Relaxed structures from a DFT study of the aqueous cleavage of the Si-Si bond of SiH(OSiH3)2-SiH3 (a cluster model of silicon's native oxide) by HF2⁻; 3 further explicit waters

They can include metastable forms and fragments. Learned potentials proposed many of the starting structures.

The reactants' complex (2 F, 17 H, 5 O and 4 Si atoms, charge -1, singlet), relaxed in B3LYP-D4 in a continuum of water:
28
pbc="F F F"
Si -1.179 2.218 -3.281
O -1.222 0.848 -2.372
Si -1.004 0.157 -0.889
O 0.604 0.306 -0.506
Si 1.727 1.492 -0.223
Si -2.372 1.265 0.662
F 0.507 -0.405 3.133
F -1.122 -1.175 1.721
O 1.89 -2.285 -0.338
O -0.319 -3.512 0.793
O 2.903 -1.281 2.11
H -2.303 2.179 -4.245
H 0.106 2.282 -4.017
H -1.305 3.414 -2.412
H -1.27 -1.281 -1.077
H 3.064 0.917 -0.481
H 1.625 1.959 1.178
H 1.475 2.63 -1.141
H -2.924 2.498 0.028
H -3.528 0.421 1.056
H -1.622 1.69 1.869
H -0.273 -0.76 2.458
H 1.478 -1.425 -0.544
H 1.143 -2.814 0.032
H -0.666 -2.663 1.171
H -0.099 -4.058 1.562
H 2.069 -0.946 2.502
H 2.62 -1.671 1.253

The products' complex (2 F, 17 H, 5 O and 4 Si atoms, charge -1, singlet), relaxed in B3LYP-D4 in a continuum of water:
28
pbc="F F F"
Si 1.883 1.495 1.767
O 1.611 1.076 0.188
Si 1.958 -0.337 -0.656
O 0.783 -1.541 -0.608
Si 0.522 -2.763 0.478
Si -2.288 0.049 1.397
F 1.265 0.315 -2.075
F 2.706 -1.012 0.789
O -0.127 2.84 -1.113
O -1.295 -1.273 -2.45
O -2.296 1.328 -2.079
H 1.281 2.84 1.938
H 3.334 1.582 2.06
H 1.236 0.562 2.717
H 3.242 -0.532 -1.361
H 1.666 -3.703 0.536
H -0.671 -3.496 -0.012
H 0.232 -2.237 1.832
H -2.31 -1.116 0.482
H -3.539 0.831 1.235
H -1.123 0.907 1.094
H -1.946 0.417 -2.197
H -0.417 3.407 -0.383
H -1.538 1.846 -1.729
H -1.938 -1.917 -2.121
H 0.497 2.201 -0.699
H -0.534 -1.34 -1.829
H -2.194 -0.432 2.798

An intermediate (2 F, 17 H, 5 O and 4 Si atoms, charge -1, singlet), relaxed in B3LYP-D4 in a continuum of water:
28
pbc="F F F"
Si 2.866 -0.249 1.848
O 1.702 0.421 0.912
Si 0.64 -0.287 -0.326
O 1.743 -1.481 -0.745
Si 1.719 -2.784 -1.744
Si -1.05 -0.92 1.188
F -4.6 0.068 -1.619
F -0.522 -0.918 -1.64
O 0.207 2.579 1.652
O -1.857 2.853 -0.16
O -2.385 0.959 -2.039
H 2.438 -1.56 2.408
H 4.134 -0.458 1.101
H 3.14 0.675 2.979
H 0.654 0.975 -1.102
H 1.618 -2.39 -3.172
H 0.609 -3.713 -1.416
H 3.005 -3.499 -1.546
H -2.302 -0.138 0.981
H -0.677 -0.753 2.623
H -1.422 -2.354 1.006
H -3.668 0.434 -1.78
H -0.146 2.395 2.535
H 0.812 1.821 1.455
H -1.108 2.727 0.474
H -1.689 3.711 -0.578
H -2.156 1.639 -1.351
H -1.707 0.247 -1.946

An intermediate (2 F, 17 H, 5 O and 4 Si atoms, charge -1, singlet), relaxed in B3LYP-D4 in a continuum of water:
28
pbc="F F F"
Si 1.636 2.081 2.311
O 1.987 0.751 1.399
Si 1.489 -0.536 0.554
O 0.304 -1.341 1.294
Si -1.203 -1.416 1.96
Si -0.561 -3.173 -1.629
F 2.754 -1.546 0.557
F -0.374 1.137 -3.444
O -0.886 1.319 0.268
O -1.68 -0.111 -1.919
O 0.446 2.891 -1.533
H 2.823 2.358 3.154
H 1.377 3.243 1.432
H 0.463 1.822 3.174
H 1.23 -0.218 -0.845
H -1.314 -2.73 2.635
H -2.251 -1.299 0.927
H -1.357 -0.335 2.961
H -0.705 -4.334 -2.615
H 0.943 -3.312 -1.4
H -1.005 -3.936 -0.381
H -1.542 1.814 0.78
H -0.427 1.988 -0.298
H 0.252 2.306 -2.3
H -1.343 -1.08 -1.852
H -1.483 0.317 -1.044
H -0.974 0.535 -2.762
H 1.4 2.805 -1.384
